Relaxed crystal structures

Y4SiTe3 (Cmmm), relaxed in r2SCAN:
{"group": "Cmmm", "cell": {"a": 8.726, "b": 12.217, "c": 4.279}, "sites": [["Y", "4g", 0.2785, 0, 0], ["Y", "4j", 0, 0.2681, 0.5], ["Si", "2c", 0.5, 0, 0.5], ["Te", "2d", 0, 0, 0.5], ["Te", "4e", 0.25, 0.25, 0]]}

La4SiTe3 (Cmmm), relaxed in r2SCAN:
{"group": "Cmmm", "cell": {"a": 9.212, "b": 12.906, "c": 4.52}, "sites": [["La", "4g", 0.2727, 0, 0], ["La", "4j", 0, 0.2641, 0.5], ["Si", "2c", 0.5, 0, 0.5], ["Te", "2d", 0, 0, 0.5], ["Te", "4e", 0.25, 0.25, 0]]}

Y4NiTe3 (P2/c), relaxed in r2SCAN:
{"group": "P2/c", "cell": {"a": 7.61, "b": 8.686, "c": 7.24, "beta": 108.76}, "sites": [["Y", "4g", 0.2061, 0.1103, 0.014], ["Y", "4g", 0.2279, 0.338, 0.4725], ["Ni", "2e", 0, 0.1169, 0.25], ["Te", "2e", 0, 0.6153, 0.25], ["Te", "2f", 0.5, 0.3863, 0.25], ["Te", "2f", 0.5, 0.8789, 0.25]]}

Y4SiTe3 (P2/c), relaxed in r2SCAN:
{"group": "P2/c", "cell": {"a": 7.544, "b": 8.657, "c": 7.414, "beta": 109.27}, "sites": [["Y", "4g", 0.2202, 0.1116, 0.0006], ["Y", "4g", 0.2317, 0.3488, 0.4787], ["Si", "2e", 0, 0.1207, 0.25], ["Te", "2e", 0, 0.6201, 0.25], ["Te", "2f", 0.5, 0.3805, 0.25], ["Te", "2f", 0.5, 0.8766, 0.25]]}

Y4AlTe3 (P2/c), relaxed in PBEsol:
{"group": "P2/c", "cell": {"a": 7.481, "b": 8.573, "c": 7.361, "beta": 109.27}, "sites": [["Y", "4g", 0.24, 0.1219, 0.0028], ["Y", "4g", 0.2359, 0.3588, 0.4865], ["Al", "2e", 0, 0.1179, 0.25], ["Te", "2e", 0, 0.6222, 0.25], ["Te", "2f", 0.5, 0.3833, 0.25], ["Te", "2f", 0.5, 0.875, 0.25]]}

Y4GaTe3 (P2/c), relaxed in r2SCAN:
{"group": "P2/c", "cell": {"a": 7.544, "b": 8.688, "c": 7.473, "beta": 109.3}, "sites": [["Y", "4g", 0.2257, 0.1135, 0.0015], ["Y", "4g", 0.2328, 0.3529, 0.4804], ["Ga", "2e", 0, 0.1227, 0.25], ["Te", "2e", 0, 0.6215, 0.25], ["Te", "2f", 0.5, 0.3806, 0.25], ["Te", "2f", 0.5, 0.8748, 0.25]]}

Y4GaTe3 (P2/c), relaxed in PBEsol:
{"group": "P2/c", "cell": {"a": 7.43, "b": 8.547, "c": 7.356, "beta": 109.31}, "sites": [["Y", "4g", 0.2299, 0.1159, 0.0015], ["Y", "4g", 0.2345, 0.356, 0.4835], ["Ga", "2e", 0, 0.1222, 0.25], ["Te", "2e", 0, 0.6222, 0.25], ["Te", "2f", 0.5, 0.3808, 0.25], ["Te", "2f", 0.5, 0.8753, 0.25]]}

Y4GaTe3 (I-43m), relaxed in r2SCAN:
{"group": "I-43m", "cell": {"a": 12.276}, "sites": [["Y", "8c", 0.3837, 0.3837, 0.3837], ["Y", "24g", 0.1241, 0.1241, 0.3528], ["Ga", "8c", 0.1234, 0.1234, 0.1234], ["Te", "24g", 0.3744, 0.3744, 0.1193]]}

Lu4GaTe3 (P2/c), relaxed in r2SCAN:
{"group": "P2/c", "cell": {"a": 7.372, "b": 8.505, "c": 7.317, "beta": 109.2}, "sites": [["Lu", "4g", 0.2212, 0.1116, 0.0021], ["Lu", "4g", 0.2303, 0.3491, 0.4771], ["Ga", "2e", 0, 0.1207, 0.25], ["Te", "2e", 0, 0.6206, 0.25], ["Te", "2f", 0.5, 0.3822, 0.25], ["Te", "2f", 0.5, 0.8747, 0.25]]}

Tm4GaTe3 (P2/c), relaxed in PBEsol:
{"group": "P2/c", "cell": {"a": 7.319, "b": 8.429, "c": 7.26, "beta": 109.24}, "sites": [["Tm", "4g", 0.2269, 0.1147, 0.0019], ["Tm", "4g", 0.2323, 0.353, 0.4809], ["Ga", "2e", 0, 0.1207, 0.25], ["Te", "2e", 0, 0.6215, 0.25], ["Te", "2f", 0.5, 0.3825, 0.25], ["Te", "2f", 0.5, 0.8752, 0.25]]}

Lu4InTe3 (P2/c), relaxed in PBEsol:
{"group": "P2/c", "cell": {"a": 7.345, "b": 8.477, "c": 7.317, "beta": 109.33}, "sites": [["Lu", "4g", 0.2415, 0.1217, 0.0024], ["Lu", "4g", 0.2382, 0.3636, 0.4889], ["In", "2e", 0, 0.1201, 0.25], ["Te", "2e", 0, 0.6231, 0.25], ["Te", "2f", 0.5, 0.3828, 0.25], ["Te", "2f", 0.5, 0.8729, 0.25]]}

Lu4GaTe3 (Cmmm), relaxed in PBEsol:
{"group": "Cmmm", "cell": {"a": 8.449, "b": 11.848, "c": 4.145}, "sites": [["Lu", "4g", 0.2759, 0, 0], ["Lu", "4j", 0, 0.2668, 0.5], ["Ga", "2c", 0.5, 0, 0.5], ["Te", "2d", 0, 0, 0.5], ["Te", "4e", 0.25, 0.25, 0]]}

Gd4GaTe3 (P2/c), relaxed in r2SCAN:
{"group": "P2/c", "cell": {"a": 7.621, "b": 8.772, "c": 7.54, "beta": 109.37}, "sites": [["Gd", "4g", 0.2265, 0.1137, 0.0015], ["Gd", "4g", 0.2347, 0.3552, 0.4823], ["Ga", "2e", 0, 0.1245, 0.25], ["Te", "2e", 0, 0.622, 0.25], ["Te", "2f", 0.5, 0.3799, 0.25], ["Te", "2f", 0.5, 0.8747, 0.25]]}

Y4GaTe3 (P63/mmc), relaxed in r2SCAN:
{"group": "P6_3/mmc", "cell": {"a": 4.226, "c": 29.863}, "sites": [["Y", "4f", "1/3", "2/3", 0.0556], ["Y", "4f", "1/3", "2/3", 0.187], ["Ga", "2a", 0, 0, 0], ["Te", "4f", "1/3", "2/3", 0.6233], ["Te", "2b", 0, 0, 0.25]]}

Y4GaTe3 (Cmcm), relaxed in r2SCAN:
{"group": "Cmcm", "cell": {"a": 4.324, "b": 48.905, "c": 4.221}, "sites": [["Y", "4c", 0, 0.0293, 0.25], ["Y", "4c", 0, 0.4213, 0.25], ["Y", "4c", 0, 0.1589, 0.25], ["Y", "4c", 0, 0.2896, 0.25], ["Ga", "4c", 0, 0.4821, 0.25], ["Te", "4c", 0, 0.0928, 0.25], ["Te", "4c", 0, 0.3525, 0.25], ["Te", "4c", 0, 0.2222, 0.25]]}

Y4GaTe3 (P4122), relaxed in r2SCAN:
{"group": "P4_122", "cell": {"a": 8.685, "c": 12.258}, "sites": [["Y", "8d", 0.2373, 0.0085, 0.9867], ["Y", "8d", 0.2298, 0.4788, 0.0014], ["Ga", "4a", 0, 0.2459, 0], ["Te", "4a", 0, 0.7457, 0], ["Te", "4b", 0.5, 0.2494, 0], ["Te", "4b", 0.5, 0.7423, 0]]}
